Relaxed surfaces of Mo2NAu (R-3m)

Miller indices refer to the conventional cell with roughly a = 2.9 Å, c = 44.5 Å. A slab's termination, or an adsorbate's site, needn't be the most stable one. Unless it was free, the lattice is the bulk crystal's, which may come from another functional.

A (0001) slab with H added as an adsorbate (8 Au, 1 H, 16 Mo and 8 N atoms), relaxed in r2SCAN with the first 24 atoms held:
33
Lattice="5.7015 0 0 -2.8508 4.9376 0 0 0 27.2532" pbc="T T F"
Au 0 0 6.044
Au 2.851 0 6.044
Au -1.425 2.469 6.044
Au 1.425 2.469 6.044
Mo 0 1.646 8.435
Mo 2.851 1.646 8.435
Mo -1.425 4.115 8.435
Mo 1.425 4.115 8.435
N 1.425 0.823 9.818
N 4.276 0.823 9.818
N 0 3.292 9.818
N 2.851 3.292 9.818
Mo 0 1.646 11.229
Mo 2.851 1.646 11.229
Mo -1.425 4.115 11.229
Mo 1.425 4.115 11.229
Mo 1.425 0.823 13.525
Mo 4.276 0.823 13.525
Mo 0 3.292 13.525
Mo 2.851 3.292 13.525
N 0 1.646 14.935
N 2.851 1.646 14.935
N -1.425 4.115 14.935
N 1.425 4.115 14.935
Mo 1.431 0.82 16.305
Mo 4.272 0.821 16.304
Mo 0 3.298 16.305
Mo 2.849 3.291 16.364
Au 1.435 2.474 18.739
Au 4.261 2.476 18.741
Au -0.001 4.937 18.673
Au 2.849 4.921 18.741
H -0.013 1.638 19.712

A (0001) slab with H added as an adsorbate (8 Au, 1 H, 16 Mo and 8 N atoms), relaxed in r2SCAN with the first 24 atoms held:
33
Lattice="5.7015 0 0 -2.8508 4.9376 0 0 0 27.2532" pbc="T T F"
Au 0 0 6.044
Au 2.851 0 6.044
Au -1.425 2.469 6.044
Au 1.425 2.469 6.044
Mo 0 1.646 8.435
Mo 2.851 1.646 8.435
Mo -1.425 4.115 8.435
Mo 1.425 4.115 8.435
N 1.425 0.823 9.818
N 4.276 0.823 9.818
N 0 3.292 9.818
N 2.851 3.292 9.818
Mo 0 1.646 11.229
Mo 2.851 1.646 11.229
Mo -1.425 4.115 11.229
Mo 1.425 4.115 11.229
Mo 1.425 0.823 13.525
Mo 4.276 0.823 13.525
Mo 0 3.292 13.525
Mo 2.851 3.292 13.525
N 0 1.646 14.935
N 2.851 1.646 14.935
N -1.425 4.115 14.935
N 1.425 4.115 14.935
Mo 1.42 0.825 16.31
Mo 0.004 3.289 16.294
Mo 2.847 3.295 16.31
Mo 4.263 0.83 16.372
Au 1.471 2.442 18.674
Au -2.846 4.935 18.68
Au -1.388 2.457 18.768
Au 0.029 4.911 18.768
H -0.911 3.818 19.896

A (0001) slab with H added as an adsorbate (8 Au, 1 H, 16 Mo and 8 N atoms), relaxed in r2SCAN with the first 24 atoms held:
33
Lattice="5.7015 0 0 -2.8508 4.9376 0 0 0 27.2532" pbc="T T F"
Au 0 0 6.044
Au 2.851 0 6.044
Au -1.425 2.469 6.044
Au 1.425 2.469 6.044
Mo 0 1.646 8.435
Mo 2.851 1.646 8.435
Mo -1.425 4.115 8.435
Mo 1.425 4.115 8.435
N 1.425 0.823 9.818
N 4.276 0.823 9.818
N 0 3.292 9.818
N 2.851 3.292 9.818
Mo 0 1.646 11.229
Mo 2.851 1.646 11.229
Mo -1.425 4.115 11.229
Mo 1.425 4.115 11.229
Mo 1.425 0.823 13.525
Mo 4.276 0.823 13.525
Mo 0 3.292 13.525
Mo 2.851 3.292 13.525
N 0 1.646 14.935
N 2.851 1.646 14.935
N -1.425 4.115 14.935
N 1.425 4.115 14.935
Mo 1.445 0.834 16.322
Mo 4.257 0.834 16.322
Mo 0 3.292 16.325
Mo 2.851 3.269 16.322
Au 2.851 0.003 18.69
Au 1.428 2.467 18.69
Au 4.274 2.467 18.69
Au 0 0 18.79
H 0 0 20.409

A (0001) slab (8 Au, 16 Mo and 8 N atoms), relaxed in HSE06+D4 with the first 24 atoms held:
32
Lattice="5.7015 0 0 -2.8508 4.9376 0 0 0 27.2532" pbc="T T F"
Au 0 0 6.044
Au 2.851 0 6.044
Au -1.425 2.469 6.044
Au 1.425 2.469 6.044
Mo 0 1.646 8.435
Mo 2.851 1.646 8.435
Mo -1.425 4.115 8.435
Mo 1.425 4.115 8.435
N 1.425 0.823 9.818
N 4.276 0.823 9.818
N 0 3.292 9.818
N 2.851 3.292 9.818
Mo 0 1.646 11.229
Mo 2.851 1.646 11.229
Mo -1.425 4.115 11.229
Mo 1.425 4.115 11.229
Mo 1.425 0.823 13.525
Mo 4.276 0.823 13.525
Mo 0 3.292 13.525
Mo 2.851 3.292 13.525
N 0 1.646 14.935
N 2.851 1.646 14.935
N -1.425 4.115 14.935
N 1.425 4.115 14.935
Mo 1.425 0.823 16.269
Mo 4.276 0.823 16.269
Mo 0 3.292 16.269
Mo 2.851 3.292 16.269
Au 0 0 18.641
Au 2.851 0 18.641
Au -1.425 2.469 18.641
Au 1.425 2.469 18.641

A (0001) slab with H added as an adsorbate (8 Au, 1 H, 16 Mo and 8 N atoms), relaxed in HSE06+D4 with the first 24 atoms held:
33
Lattice="5.7015 0 0 -2.8508 4.9376 0 0 0 27.2532" pbc="T T F"
Au 0 0 6.044
Au 2.851 0 6.044
Au -1.425 2.469 6.044
Au 1.425 2.469 6.044
Mo 0 1.646 8.435
Mo 2.851 1.646 8.435
Mo -1.425 4.115 8.435
Mo 1.425 4.115 8.435
N 1.425 0.823 9.818
N 4.276 0.823 9.818
N 0 3.292 9.818
N 2.851 3.292 9.818
Mo 0 1.646 11.229
Mo 2.851 1.646 11.229
Mo -1.425 4.115 11.229
Mo 1.425 4.115 11.229
Mo 1.425 0.823 13.525
Mo 4.276 0.823 13.525
Mo 0 3.292 13.525
Mo 2.851 3.292 13.525
N 0 1.646 14.935
N 2.851 1.646 14.935
N -1.425 4.115 14.935
N 1.425 4.115 14.935
Mo 1.437 0.816 16.261
Mo 4.265 0.816 16.261
Mo 0 3.305 16.261
Mo 2.85 3.292 16.301
Au 2.851 0 18.597
Au 1.441 2.478 18.657
Au 4.26 2.478 18.658
Au 2.851 4.919 18.658
H -0.001 1.645 19.573
